Relaxed surfaces of TeZr2I2 (Cm)

Miller indices refer to the conventional cell with roughly a = 22.1 Å, b = 3.8 Å, c = 6.8 Å, beta = 93.5°. A slab's termination, or an adsorbate's site, needn't be the most stable one. Unless it was free, the lattice is the bulk crystal's, which may come from another functional.

A (100) slab (4 I, 2 Te and 4 Zr atoms), relaxed in r2SCAN+rVV10:
10
Lattice="3.7839 0 0 0 6.9032 0 0 0 23.0497" pbc="T T F"
I 0 0.341 7.494
I 1.892 3.769 8.016
Zr 1.892 1.053 9.633
Zr 0 5.359 9.738
Te 0 2.694 11.199
Te 1.892 6.144 11.852
Zr 1.892 1.906 13.312
Zr 0 4.505 13.419
I 0 0.316 15.034
I 1.892 3.791 15.557
